Relaxed surfaces of Ge3Rh2O9 (C2/c)

Miller indices refer to the conventional cell with roughly a = 16.6 Å, b = 5.0 Å, c = 7.0 Å, beta = 106.6°. A slab's termination, or an adsorbate's site, needn't be the most stable one. Unless it was free, the lattice is the bulk crystal's, which may come from another functional.

A (001) slab with OH added as an adsorbate (Ge24HO73Rh16, net moment 1 μB), relaxed in r2SCAN with the first 31 atoms held:
114
Lattice="4.964 0 0 0 16.4985 0 0 0 27.8368" pbc="T T F"
O 4.039 0.435 5.87
O 1.583 1.586 6.627
O 3.612 5.717 6.623
O 0.956 13.516 6.585
O 3.895 9.531 6.655
Rh 2.468 16.23 6.817
Rh 4.675 7.59 7.019
O 0.99 6.21 7.06
O 3.381 14.472 7.071
Ge 4.952 0.984 7.247
O 4.253 2.934 7.231
O 1.742 11.036 7.261
Ge 4.889 4.605 7.435
Ge 2.375 12.937 7.445
Ge 2.493 9.44 7.787
O 0.699 15.864 7.854
O 1.624 4.229 8.031
Ge 4.939 14.186 8.027
O 3.065 7.68 8.071
Rh 4.919 10.683 8.129
O 4.006 12.429 8.059
Rh 2.489 2.459 8.172
Ge 2.463 5.902 8.189
O 3.309 0.634 8.325
O 0.806 8.857 8.268
O 4.08 5.176 8.985
O 1.566 13.413 9
O 0.929 1.642 9.268
O 3.354 9.944 9.338
O 1.603 6.301 9.822
O 4.088 14.546 9.795
O 3.395 2.685 10.079
O 0.872 10.918 10.056
Rh 2.531 0.785 10.248
Rh 0.038 9.051 10.268
O 4.099 7.303 10.513
O 1.598 15.566 10.492
Ge 0.005 5.636 10.62
Ge 2.485 13.925 10.57
O 0.714 3.907 10.79
O 3.172 12.161 10.805
Ge 0.054 2.143 10.863
Ge 2.466 10.466 11.039
O 4.314 0.446 11.142
O 1.819 8.699 11.133
Ge 2.537 6.973 11.48
Ge 0.035 15.212 11.457
O 3.402 5.308 11.572
Rh 4.953 11.829 11.641
O 0.918 13.564 11.569
Rh 2.494 3.551 11.65
O 1.665 1.676 11.81
O 4.12 9.923 11.819
O 0.918 6.269 12.193
O 3.385 14.53 12.184
O 4.104 2.707 12.661
O 1.622 10.982 12.673
O 3.4 7.421 13.142
O 0.904 15.658 13.164
O 1.638 3.766 13.515
O 4.141 12.011 13.517
Rh 2.472 1.86 13.693
Rh 0.014 10.14 13.684
O 3.4 0.126 13.776
O 0.921 8.382 13.762
Ge 0.056 6.719 13.855
Ge 2.523 14.973 13.881
O 4.3 4.991 14.202
O 1.839 13.244 14.189
Ge 4.948 3.224 14.296
O 0.689 1.528 14.531
O 3.199 9.784 14.548
Ge 2.542 11.548 14.468
Ge 2.488 8.057 14.714
O 1.617 6.388 14.821
Ge 0.001 16.26 14.776
O 4.082 14.623 14.858
Rh 2.519 4.641 15.066
Rh 0.065 12.9 15.081
O 3.351 2.772 15.278
O 0.919 11.007 15.253
O 4.084 7.392 15.513
O 1.606 15.643 15.558
O 0.871 3.749 15.999
O 3.414 12.059 16.069
O 4.037 0.279 16.348
O 1.598 8.516 16.348
O 0.853 13.063 16.975
O 3.285 4.835 17.068
Ge 4.943 7.797 17.145
Rh 2.434 3.011 17.205
Rh 0.006 11.246 17.161
O 1.508 1.265 17.265
O 0.582 6.016 17.262
O 4.103 9.469 17.305
Ge 2.433 16.016 17.306
Ge 0.011 4.26 17.547
O 3.198 14.347 17.53
Ge 4.843 0.771 17.896
Ge 2.406 9.092 17.897
Ge 2.442 12.701 18.027
O 4.224 2.664 18.073
O 1.768 10.76 18.09
Rh 2.191 6.107 18.317
O 3.472 7.483 18.275
O 0.873 15.73 18.291
Rh 4.912 13.966 18.63
O 1.41 4.162 18.68
O 1.13 7.979 18.71
O 4.037 12.109 18.691
O 3.398 0.237 18.754
O 1.55 13.222 19.441
H 3.761 15.423 20.02
O 4.146 14.539 20.224

A (001) slab with O added as an adsorbate (Ge24O73Rh16), relaxed in r2SCAN with the first 31 atoms held:
113
Lattice="4.964 0 0 0 16.4985 0 0 0 27.8368" pbc="T T F"
O 4.039 0.435 5.87
O 1.583 1.586 6.627
O 3.612 5.717 6.623
O 0.956 13.516 6.585
O 3.895 9.531 6.655
Rh 2.468 16.23 6.817
Rh 4.675 7.59 7.019
O 0.99 6.21 7.06
O 3.381 14.472 7.071
Ge 4.952 0.984 7.247
O 4.253 2.934 7.231
O 1.742 11.036 7.261
Ge 4.889 4.605 7.435
Ge 2.375 12.937 7.445
Ge 2.493 9.44 7.787
O 0.699 15.864 7.854
O 1.624 4.229 8.031
Ge 4.939 14.186 8.027
O 3.065 7.68 8.071
Rh 4.919 10.683 8.129
O 4.006 12.429 8.059
Rh 2.489 2.459 8.172
Ge 2.463 5.902 8.189
O 3.309 0.634 8.325
O 0.806 8.857 8.268
O 4.08 5.176 8.985
O 1.566 13.413 9
O 0.929 1.642 9.268
O 3.354 9.944 9.338
O 1.603 6.301 9.822
O 4.088 14.546 9.795
O 3.396 2.684 10.079
O 0.873 10.919 10.057
Rh 2.531 0.785 10.248
Rh 0.038 9.05 10.267
O 4.099 7.303 10.512
O 1.598 15.566 10.494
Ge 0.006 5.635 10.62
Ge 2.485 13.927 10.57
O 0.715 3.907 10.789
O 3.171 12.16 10.804
Ge 0.054 2.144 10.866
Ge 2.466 10.465 11.035
O 4.315 0.445 11.143
O 1.819 8.699 11.133
Ge 2.537 6.972 11.479
Ge 0.035 15.213 11.46
Rh 2.495 3.551 11.65
O 3.402 5.309 11.573
Rh 4.951 11.828 11.64
O 0.917 13.563 11.57
O 1.666 1.676 11.81
O 4.119 9.922 11.818
O 0.918 6.27 12.193
O 3.385 14.529 12.186
O 4.107 2.708 12.66
O 1.621 10.979 12.673
O 3.4 7.423 13.141
O 0.908 15.658 13.17
O 1.64 3.766 13.515
O 4.131 12.008 13.515
Rh 2.476 1.861 13.692
Rh 0.009 10.139 13.682
O 3.407 0.127 13.778
O 0.921 8.383 13.761
Ge 0.056 6.717 13.855
Ge 2.527 14.98 13.886
O 4.301 4.992 14.201
O 1.835 13.243 14.189
Ge 4.951 3.224 14.299
Ge 2.532 11.544 14.449
O 0.695 1.53 14.531
O 3.198 9.787 14.551
Ge 2.487 8.055 14.713
O 1.617 6.389 14.822
Ge 0.008 16.263 14.786
O 4.087 14.622 14.857
Rh 2.52 4.64 15.068
Rh 0.065 12.899 15.078
O 3.354 2.773 15.277
O 0.915 11.006 15.25
O 4.085 7.397 15.513
O 1.618 15.641 15.569
O 0.87 3.753 16
O 3.397 12.058 16.082
O 4.054 0.28 16.346
O 1.599 8.519 16.345
O 0.859 13.071 16.945
O 3.281 4.839 17.066
Ge 4.946 7.799 17.146
Rh 2.432 3.014 17.213
Rh 0.014 11.252 17.159
O 1.497 1.266 17.269
O 0.583 6.021 17.264
O 4.11 9.476 17.309
Ge 2.445 16.03 17.327
O 3.262 14.346 17.527
Ge 0.01 4.264 17.55
Ge 4.842 0.768 17.911
Ge 2.411 9.09 17.892
Ge 2.465 12.686 17.914
O 4.221 2.678 18.081
O 1.776 10.767 18.068
Rh 2.195 6.108 18.317
O 3.474 7.488 18.271
O 0.875 15.718 18.307
O 3.386 0.262 18.738
O 1.414 4.17 18.681
O 1.133 7.988 18.709
O 4.03 12.102 18.689
Rh 4.89 13.975 18.711
O 1.58 13.225 19.346
O 4.151 14.45 20.194

A (001) slab with O added as an adsorbate (Ge24O73Rh16, net moment 2 μB), relaxed in r2SCAN with the first 31 atoms held:
113
Lattice="4.964 0 0 0 16.4985 0 0 0 27.8368" pbc="T T F"
O 4.039 0.435 5.87
O 1.583 1.586 6.627
O 3.612 5.717 6.623
O 0.956 13.516 6.585
O 3.895 9.531 6.655
Rh 2.468 16.23 6.817
Rh 4.675 7.59 7.019
O 0.99 6.21 7.06
O 3.381 14.472 7.071
Ge 4.952 0.984 7.247
O 4.253 2.934 7.231
O 1.742 11.036 7.261
Ge 4.889 4.605 7.435
Ge 2.375 12.937 7.445
Ge 2.493 9.44 7.787
O 0.699 15.864 7.854
O 1.624 4.229 8.031
Ge 4.939 14.186 8.027
O 3.065 7.68 8.071
Rh 4.919 10.683 8.129
O 4.006 12.429 8.059
Rh 2.489 2.459 8.172
Ge 2.463 5.902 8.189
O 3.309 0.634 8.325
O 0.806 8.857 8.268
O 4.08 5.176 8.985
O 1.566 13.413 9
O 0.929 1.642 9.268
O 3.354 9.944 9.338
O 1.603 6.301 9.822
O 4.088 14.546 9.795
O 3.396 2.684 10.078
O 0.872 10.918 10.056
Rh 2.531 0.785 10.248
Rh 0.038 9.051 10.268
O 4.099 7.303 10.512
O 1.598 15.566 10.493
Ge 0.005 5.635 10.62
Ge 2.485 13.926 10.57
O 0.715 3.907 10.789
O 3.171 12.16 10.805
Ge 0.054 2.143 10.864
Ge 2.466 10.466 11.038
O 4.315 0.445 11.141
O 1.819 8.699 11.133
Ge 2.537 6.973 11.478
Ge 0.034 15.212 11.459
Rh 2.495 3.55 11.649
O 3.402 5.308 11.572
Rh 4.952 11.829 11.641
O 0.918 13.563 11.569
O 1.666 1.675 11.81
O 4.119 9.923 11.819
O 0.917 6.269 12.192
O 3.385 14.528 12.186
O 4.106 2.707 12.659
O 1.621 10.981 12.673
O 3.4 7.422 13.14
O 0.905 15.658 13.167
O 1.638 3.766 13.514
O 4.137 12.011 13.517
Rh 2.475 1.859 13.691
Rh 0.011 10.14 13.683
O 3.404 0.127 13.773
O 0.921 8.383 13.76
Ge 0.055 6.718 13.854
Ge 2.524 14.977 13.886
O 4.3 4.991 14.2
O 1.836 13.243 14.191
Ge 4.949 3.222 14.296
O 0.693 1.529 14.529
O 3.198 9.786 14.549
Ge 2.538 11.547 14.463
Ge 2.487 8.056 14.711
O 1.617 6.388 14.819
Ge 0.005 16.261 14.781
O 4.084 14.622 14.859
Rh 2.518 4.639 15.065
Rh 0.063 12.9 15.081
O 3.352 2.772 15.277
O 0.917 11.006 15.254
O 4.085 7.393 15.511
O 1.614 15.642 15.562
O 0.869 3.751 15.998
O 3.407 12.059 16.079
O 4.046 0.281 16.34
O 1.6 8.515 16.343
O 0.852 13.07 16.97
O 3.28 4.837 17.062
Ge 4.946 7.798 17.142
Rh 2.43 3.012 17.209
Rh 0.013 11.249 17.16
O 1.495 1.266 17.269
O 0.581 6.017 17.261
O 4.11 9.472 17.303
Ge 2.442 16.022 17.322
Ge 0.008 4.261 17.547
O 3.219 14.351 17.545
Ge 4.838 0.767 17.901
Ge 2.412 9.089 17.89
Ge 2.449 12.702 17.979
O 4.219 2.676 18.077
O 1.779 10.761 18.074
Rh 2.192 6.106 18.311
O 3.473 7.486 18.27
O 0.87 15.714 18.282
O 3.389 0.257 18.738
O 1.412 4.168 18.678
O 1.132 7.984 18.706
O 4.041 12.112 18.688
Rh 4.908 13.968 18.701
O 1.575 13.187 19.425
O 4.262 14.475 20.221

A (001) slab with O2H added as an adsorbate (Ge24HO74Rh16, net moment 1 μB), relaxed in r2SCAN with the first 31 atoms held:
115
Lattice="4.964 0 0 0 16.4985 0 0 0 27.8368" pbc="T T F"
O 4.039 0.435 5.87
O 1.583 1.586 6.627
O 3.612 5.717 6.623
O 0.956 13.516 6.585
O 3.895 9.531 6.655
Rh 2.468 16.23 6.817
Rh 4.675 7.59 7.019
O 0.99 6.21 7.06
O 3.381 14.472 7.071
Ge 4.952 0.984 7.247
O 4.253 2.934 7.231
O 1.742 11.036 7.261
Ge 4.889 4.605 7.435
Ge 2.375 12.937 7.445
Ge 2.493 9.44 7.787
O 0.699 15.864 7.854
O 1.624 4.229 8.031
Ge 4.939 14.186 8.027
O 3.065 7.68 8.071
Rh 4.919 10.683 8.129
O 4.006 12.429 8.059
Rh 2.489 2.459 8.172
Ge 2.463 5.902 8.189
O 3.309 0.634 8.325
O 0.806 8.857 8.268
O 4.08 5.176 8.985
O 1.566 13.413 9
O 0.929 1.642 9.268
O 3.354 9.944 9.338
O 1.603 6.301 9.822
O 4.088 14.546 9.795
O 3.395 2.685 10.079
O 0.872 10.918 10.056
Rh 2.53 0.785 10.248
Rh 0.038 9.05 10.267
O 4.099 7.303 10.513
O 1.597 15.566 10.492
Ge 0.005 5.634 10.62
Ge 2.485 13.927 10.57
O 0.714 3.907 10.789
O 3.172 12.16 10.805
Ge 0.054 2.143 10.864
Ge 2.467 10.466 11.038
O 4.314 0.445 11.142
O 1.819 8.699 11.133
Ge 2.537 6.972 11.478
Ge 0.034 15.212 11.459
O 3.401 5.308 11.572
Rh 4.954 11.829 11.641
O 0.918 13.563 11.569
Rh 2.494 3.55 11.65
O 1.665 1.676 11.81
O 4.12 9.922 11.819
O 0.917 6.269 12.193
O 3.384 14.529 12.186
O 4.105 2.707 12.66
O 1.623 10.981 12.673
O 3.399 7.421 13.141
O 0.903 15.657 13.165
O 1.637 3.766 13.516
O 4.141 12.013 13.519
Rh 2.473 1.859 13.693
Rh 0.013 10.14 13.682
O 3.403 0.126 13.776
O 0.92 8.382 13.76
Ge 0.055 6.716 13.853
Ge 2.521 14.977 13.887
O 4.299 4.991 14.201
O 1.837 13.242 14.19
Ge 4.948 3.222 14.298
O 0.691 1.529 14.53
O 3.198 9.785 14.548
Ge 2.54 11.547 14.464
Ge 2.487 8.055 14.71
O 1.615 6.388 14.822
Ge 0.004 16.259 14.781
O 4.082 14.619 14.859
Rh 2.517 4.639 15.067
Rh 0.062 12.899 15.08
O 3.35 2.772 15.279
O 0.919 11.005 15.251
O 4.084 7.392 15.512
O 1.61 15.641 15.56
O 0.868 3.751 15.999
O 3.411 12.056 16.073
O 4.047 0.273 16.345
O 1.597 8.518 16.345
O 0.852 13.059 16.982
O 3.28 4.838 17.065
Ge 4.944 7.795 17.142
Rh 2.429 3.013 17.211
Rh 0.013 11.239 17.155
O 1.499 1.266 17.271
O 0.581 6.017 17.264
O 4.105 9.468 17.3
Ge 2.442 16.019 17.326
Ge 0.007 4.259 17.548
O 3.191 14.348 17.55
Ge 4.843 0.758 17.905
Ge 2.408 9.091 17.89
Ge 2.464 12.703 18.014
O 4.218 2.675 18.08
O 1.775 10.766 18.086
Rh 2.191 6.105 18.315
O 3.472 7.485 18.272
O 0.881 15.715 18.294
Rh 4.94 13.942 18.619
O 3.395 0.25 18.745
O 1.41 4.17 18.681
O 1.13 7.987 18.708
O 4.053 12.097 18.691
O 1.586 13.191 19.47
O 4.335 14.511 20.34
H 1.143 14.094 20.755
O 0.381 14.553 21.241

A (001) slab with O2H added as an adsorbate (Ge24HO74Rh16, net moment 1 μB), relaxed in r2SCAN with the first 31 atoms held:
115
Lattice="4.964 0 0 0 16.4985 0 0 0 27.8368" pbc="T T F"
O 4.039 0.435 5.87
O 1.583 1.586 6.627
O 3.612 5.717 6.623
O 0.956 13.516 6.585
O 3.895 9.531 6.655
Rh 2.468 16.23 6.817
Rh 4.675 7.59 7.019
O 0.99 6.21 7.06
O 3.381 14.472 7.071
Ge 4.952 0.984 7.247
O 4.253 2.934 7.231
O 1.742 11.036 7.261
Ge 4.889 4.605 7.435
Ge 2.375 12.937 7.445
Ge 2.493 9.44 7.787
O 0.699 15.864 7.854
O 1.624 4.229 8.031
Ge 4.939 14.186 8.027
O 3.065 7.68 8.071
Rh 4.919 10.683 8.129
O 4.006 12.429 8.059
Rh 2.489 2.459 8.172
Ge 2.463 5.902 8.189
O 3.309 0.634 8.325
O 0.806 8.857 8.268
O 4.08 5.176 8.985
O 1.566 13.413 9
O 0.929 1.642 9.268
O 3.354 9.944 9.338
O 1.603 6.301 9.822
O 4.088 14.546 9.795
O 3.396 2.685 10.078
O 0.871 10.919 10.058
Rh 2.531 0.785 10.248
Rh 0.038 9.051 10.268
O 4.099 7.303 10.512
O 1.597 15.566 10.492
Ge 0.005 5.635 10.62
Ge 2.485 13.926 10.57
O 0.714 3.907 10.789
O 3.172 12.16 10.806
Ge 0.054 2.143 10.864
Ge 2.466 10.466 11.039
O 4.314 0.446 11.142
O 1.819 8.699 11.133
Ge 2.537 6.973 11.478
Ge 0.034 15.212 11.458
Rh 2.495 3.551 11.649
O 3.402 5.309 11.572
Rh 4.953 11.829 11.643
O 0.918 13.563 11.569
O 1.666 1.676 11.81
O 4.12 9.923 11.821
O 0.918 6.27 12.192
O 3.384 14.528 12.185
O 4.105 2.708 12.659
O 1.622 10.981 12.675
O 3.401 7.422 13.141
O 0.903 15.658 13.164
O 1.638 3.766 13.513
O 4.14 12.012 13.523
Rh 2.473 1.859 13.691
Rh 0.012 10.14 13.685
O 3.402 0.126 13.773
O 0.921 8.382 13.761
Ge 0.056 6.717 13.853
Ge 2.52 14.976 13.886
O 4.301 4.991 14.2
O 1.834 13.242 14.193
Ge 4.949 3.223 14.295
O 0.691 1.529 14.528
Ge 2.538 11.547 14.468
O 3.198 9.786 14.551
Ge 2.488 8.055 14.711
O 1.617 6.388 14.82
Ge 0.004 16.26 14.777
O 4.081 14.621 14.857
Rh 2.519 4.639 15.064
Rh 0.059 12.9 15.086
O 3.352 2.772 15.277
O 0.917 11.006 15.256
O 4.085 7.393 15.511
O 1.61 15.641 15.557
O 0.87 3.749 15.996
O 3.408 12.056 16.081
O 4.046 0.278 16.34
O 1.6 8.513 16.346
O 0.851 13.063 16.986
O 3.283 4.836 17.061
Ge 4.947 7.795 17.141
Rh 2.433 3.012 17.206
Rh 0.014 11.241 17.164
O 1.5 1.268 17.265
O 0.582 6.015 17.262
O 4.11 9.467 17.306
Ge 2.444 16.019 17.321
Ge 0.01 4.259 17.544
O 3.217 14.351 17.531
Ge 4.844 0.761 17.896
Ge 2.41 9.088 17.891
Ge 2.469 12.707 18.003
O 4.22 2.675 18.079
O 1.777 10.757 18.086
Rh 2.194 6.104 18.311
O 3.475 7.482 18.271
O 0.88 15.72 18.284
Rh 4.94 13.949 18.638
O 3.395 0.255 18.741
O 1.412 4.168 18.68
O 1.133 7.978 18.709
O 4.05 12.097 18.7
O 1.585 13.204 19.436
O 4.186 14.455 20.272
O 0.002 15.357 20.991
H 4.339 15.586 21.699

A (001) slab with O2H added as an adsorbate (Ge24HO74Rh16, net moment 1 μB), relaxed in r2SCAN with the first 31 atoms held:
115
Lattice="4.964 0 0 0 16.4985 0 0 0 27.8368" pbc="T T F"
O 4.039 0.435 5.87
O 1.583 1.586 6.627
O 3.612 5.717 6.623
O 0.956 13.516 6.585
O 3.895 9.531 6.655
Rh 2.468 16.23 6.817
Rh 4.675 7.59 7.019
O 0.99 6.21 7.06
O 3.381 14.472 7.071
Ge 4.952 0.984 7.247
O 4.253 2.934 7.231
O 1.742 11.036 7.261
Ge 4.889 4.605 7.435
Ge 2.375 12.937 7.445
Ge 2.493 9.44 7.787
O 0.699 15.864 7.854
O 1.624 4.229 8.031
Ge 4.939 14.186 8.027
O 3.065 7.68 8.071
Rh 4.919 10.683 8.129
O 4.006 12.429 8.059
Rh 2.489 2.459 8.172
Ge 2.463 5.902 8.189
O 3.309 0.634 8.325
O 0.806 8.857 8.268
O 4.08 5.176 8.985
O 1.566 13.413 9
O 0.929 1.642 9.268
O 3.354 9.944 9.338
O 1.603 6.301 9.822
O 4.088 14.546 9.795
O 3.395 2.685 10.079
O 0.871 10.918 10.056
Rh 2.531 0.785 10.248
Rh 0.038 9.052 10.269
O 4.099 7.303 10.513
O 1.599 15.566 10.492
Ge 0.006 5.637 10.62
Ge 2.485 13.923 10.569
O 0.714 3.907 10.79
O 3.172 12.161 10.805
Ge 0.054 2.143 10.862
Ge 2.466 10.467 11.042
O 4.314 0.446 11.143
O 1.819 8.698 11.133
Ge 2.538 6.975 11.48
Ge 0.035 15.211 11.454
Rh 2.494 3.551 11.649
O 3.402 5.308 11.572
Rh 4.954 11.829 11.643
O 0.919 13.564 11.569
O 1.665 1.676 11.81
O 4.121 9.924 11.821
O 0.919 6.269 12.193
O 3.385 14.529 12.184
O 4.102 2.706 12.661
O 1.623 10.983 12.672
O 3.403 7.422 13.141
O 0.9 15.655 13.166
O 1.638 3.766 13.514
O 4.145 12.012 13.522
Rh 2.469 1.858 13.692
Rh 0.018 10.143 13.687
O 3.392 0.124 13.78
O 0.926 8.384 13.762
Ge 0.059 6.722 13.855
Ge 2.521 14.964 13.874
O 4.304 4.99 14.2
O 1.84 13.245 14.19
Ge 4.949 3.224 14.292
O 0.683 1.525 14.528
Ge 2.548 11.551 14.481
O 3.203 9.786 14.551
Ge 2.492 8.059 14.715
O 1.621 6.387 14.818
Ge 4.957 16.257 14.773
O 4.074 14.623 14.864
Rh 2.522 4.641 15.063
Rh 0.065 12.904 15.09
O 3.353 2.77 15.276
O 0.924 11.012 15.255
O 4.089 7.39 15.511
O 1.593 15.637 15.563
O 0.877 3.746 15.995
O 3.417 12.068 16.074
O 1.604 8.512 16.347
O 4.028 0.271 16.357
O 0.84 13.074 16.992
O 3.293 4.828 17.071
Ge 4.949 7.796 17.145
O 1.516 1.26 17.238
Rh 2.442 3.007 17.196
Rh 0.009 11.248 17.167
O 0.59 6.013 17.256
O 4.111 9.466 17.305
Ge 2.407 16.001 17.289
Ge 0.02 4.26 17.543
O 3.173 14.368 17.573
Ge 4.853 0.779 17.881
Ge 2.412 9.092 17.897
O 4.236 2.651 18.061
O 1.771 10.751 18.091
Ge 2.443 12.712 18.059
Rh 2.195 6.107 18.317
O 3.476 7.48 18.273
O 0.868 15.754 18.33
O 3.384 0.27 18.744
O 1.413 4.156 18.678
O 1.136 7.968 18.708
O 4.045 12.098 18.699
Rh 4.923 13.949 18.659
O 1.562 13.18 19.485
H 3.501 16 19.899
O 4.316 14.335 20.445
O 3.645 15.429 20.784

A (001) slab with OH added as an adsorbate (Ge24HO73Rh16, net moment 1 μB), relaxed in r2SCAN with the first 31 atoms held:
114
Lattice="4.964 0 0 0 16.4985 0 0 0 27.8368" pbc="T T F"
O 4.039 0.435 5.87
O 1.583 1.586 6.627
O 3.612 5.717 6.623
O 0.956 13.516 6.585
O 3.895 9.531 6.655
Rh 2.468 16.23 6.817
Rh 4.675 7.59 7.019
O 0.99 6.21 7.06
O 3.381 14.472 7.071
Ge 4.952 0.984 7.247
O 4.253 2.934 7.231
O 1.742 11.036 7.261
Ge 4.889 4.605 7.435
Ge 2.375 12.937 7.445
Ge 2.493 9.44 7.787
O 0.699 15.864 7.854
O 1.624 4.229 8.031
Ge 4.939 14.186 8.027
O 3.065 7.68 8.071
Rh 4.919 10.683 8.129
O 4.006 12.429 8.059
Rh 2.489 2.459 8.172
Ge 2.463 5.902 8.189
O 3.309 0.634 8.325
O 0.806 8.857 8.268
O 4.08 5.176 8.985
O 1.566 13.413 9
O 0.929 1.642 9.268
O 3.354 9.944 9.338
O 1.603 6.301 9.822
O 4.088 14.546 9.795
O 3.393 2.681 10.07
O 0.872 10.921 10.057
Rh 2.527 0.787 10.244
Rh 0.038 9.047 10.27
O 4.093 7.306 10.521
O 1.601 15.563 10.484
Ge 0.013 5.645 10.635
Ge 2.484 13.92 10.573
O 0.717 3.911 10.781
O 3.173 12.157 10.807
Ge 0.047 2.156 10.888
Ge 2.468 10.457 11.035
O 4.315 0.443 11.13
O 1.818 8.702 11.133
Ge 0.034 15.216 11.443
Ge 2.538 6.971 11.515
Rh 2.498 3.554 11.643
O 3.404 5.309 11.572
Rh 4.956 11.824 11.644
O 0.916 13.563 11.565
O 1.664 1.673 11.798
O 4.123 9.921 11.817
O 0.919 6.276 12.204
O 3.386 14.522 12.179
O 4.121 2.713 12.651
O 1.626 10.977 12.673
O 0.912 15.66 13.141
O 3.394 7.423 13.162
O 1.651 3.763 13.51
O 4.14 12.013 13.521
Rh 2.495 1.865 13.67
Rh 0.01 10.124 13.684
O 3.417 0.124 13.75
O 0.932 8.378 13.768
Ge 0.043 6.731 13.915
Ge 2.526 14.977 13.867
O 4.307 4.992 14.185
O 1.828 13.237 14.187
Ge 0.019 3.251 14.352
Ge 2.521 11.525 14.437
O 0.717 1.534 14.53
O 3.196 9.789 14.539
Ge 0.022 16.277 14.736
Ge 2.494 8.037 14.773
O 4.091 14.624 14.837
O 1.612 6.378 14.852
Rh 2.522 4.645 15.062
Rh 0.042 12.906 15.07
O 3.38 2.759 15.234
O 0.899 11.005 15.246
O 4.102 7.383 15.538
O 1.628 15.626 15.524
O 0.892 3.792 16.054
O 3.387 12.057 16.069
O 4.068 0.268 16.312
O 1.589 8.52 16.338
O 3.318 4.824 16.968
O 0.845 13.078 16.962
Rh 2.49 2.973 17.135
Rh 0.014 11.233 17.143
O 1.57 1.229 17.248
Ge 4.963 7.791 17.3
O 4.064 9.492 17.257
Ge 2.49 16.014 17.268
O 0.712 6.069 17.479
O 3.214 14.318 17.508
Ge 0.046 4.361 17.793
Ge 4.869 0.813 17.85
Ge 2.399 9.061 17.883
Ge 2.506 12.628 17.925
O 4.284 2.616 18.02
O 1.814 10.854 18.012
O 3.401 7.479 18.243
O 0.906 15.707 18.205
Rh 2.453 5.744 18.46
Rh 0.044 13.975 18.498
O 3.481 0.145 18.723
O 1.583 3.895 18.672
O 1.011 8.364 18.747
O 4.092 12.152 18.685
O 4.139 5.014 19.368
O 1.58 13.289 19.356
H 3.861 4.259 19.907

A (001) slab with O added as an adsorbate (Ge24O73Rh16), relaxed in r2SCAN with the first 31 atoms held:
113
Lattice="4.964 0 0 0 16.4985 0 0 0 27.8368" pbc="T T F"
O 4.039 0.435 5.87
O 1.583 1.586 6.627
O 3.612 5.717 6.623
O 0.956 13.516 6.585
O 3.895 9.531 6.655
Rh 2.468 16.23 6.817
Rh 4.675 7.59 7.019
O 0.99 6.21 7.06
O 3.381 14.472 7.071
Ge 4.952 0.984 7.247
O 4.253 2.934 7.231
O 1.742 11.036 7.261
Ge 4.889 4.605 7.435
Ge 2.375 12.937 7.445
Ge 2.493 9.44 7.787
O 0.699 15.864 7.854
O 1.624 4.229 8.031
Ge 4.939 14.186 8.027
O 3.065 7.68 8.071
Rh 4.919 10.683 8.129
O 4.006 12.429 8.059
Rh 2.489 2.459 8.172
Ge 2.463 5.902 8.189
O 3.309 0.634 8.325
O 0.806 8.857 8.268
O 4.08 5.176 8.985
O 1.566 13.413 9
O 0.929 1.642 9.268
O 3.354 9.944 9.338
O 1.603 6.301 9.822
O 4.088 14.546 9.795
O 3.392 2.686 10.068
O 0.871 10.921 10.056
Rh 2.525 0.789 10.238
Rh 0.037 9.047 10.27
O 4.092 7.306 10.521
O 1.603 15.567 10.481
Ge 0.015 5.647 10.637
Ge 2.485 13.922 10.573
O 0.72 3.912 10.781
O 3.175 12.157 10.806
Ge 0.044 2.162 10.899
Ge 2.468 10.458 11.036
O 4.313 0.445 11.123
O 1.818 8.704 11.131
Ge 0.034 15.219 11.446
Ge 2.538 6.973 11.52
Rh 2.502 3.556 11.645
O 3.404 5.308 11.571
Rh 4.957 11.825 11.644
O 0.916 13.564 11.562
O 1.667 1.67 11.792
O 4.125 9.922 11.817
O 0.919 6.278 12.203
O 3.384 14.524 12.177
O 4.127 2.718 12.645
O 1.625 10.979 12.67
O 0.91 15.665 13.131
O 3.392 7.427 13.158
O 1.665 3.769 13.509
O 4.144 12.014 13.52
O 3.415 0.125 13.745
Rh 2.503 1.868 13.659
Rh 0.011 10.124 13.683
O 0.932 8.376 13.768
Ge 0.037 6.731 13.923
Ge 2.521 14.978 13.87
O 4.307 4.998 14.185
O 1.823 13.239 14.189
Ge 0.037 3.264 14.386
Ge 2.524 11.53 14.442
O 0.721 1.535 14.514
O 3.195 9.792 14.534
Ge 0.023 16.285 14.736
O 1.623 6.373 14.84
Ge 2.496 8.043 14.777
O 4.101 14.62 14.816
Rh 2.516 4.647 15.074
Rh 0.036 12.903 15.079
O 3.38 2.752 15.222
O 0.896 11.003 15.246
O 4.103 7.392 15.532
O 1.627 15.635 15.511
O 0.903 3.811 16.019
O 3.388 12.066 16.044
O 4.069 0.275 16.298
O 1.583 8.53 16.33
O 3.308 4.849 16.968
O 0.826 13.097 16.977
Rh 2.474 3 17.105
Rh 4.959 11.253 17.133
O 1.58 1.258 17.245
Ge 0.001 7.772 17.318
O 4.058 9.505 17.268
Ge 2.486 16.018 17.273
O 0.712 6.077 17.48
O 3.197 14.322 17.472
Ge 4.863 0.836 17.842
Ge 2.381 9.089 17.875
O 4.277 2.628 17.964
Ge 4.95 4.417 17.987
O 1.798 10.883 17.992
Ge 2.469 12.676 18.006
O 3.374 7.48 18.219
O 0.895 15.734 18.187
Rh 2.497 5.736 18.498
Rh 0.016 14.001 18.497
O 1.604 3.903 18.646
O 3.477 0.152 18.71
O 0.996 8.406 18.745
O 4.087 12.166 18.67
O 4.051 5.047 19.391
O 1.568 13.32 19.401
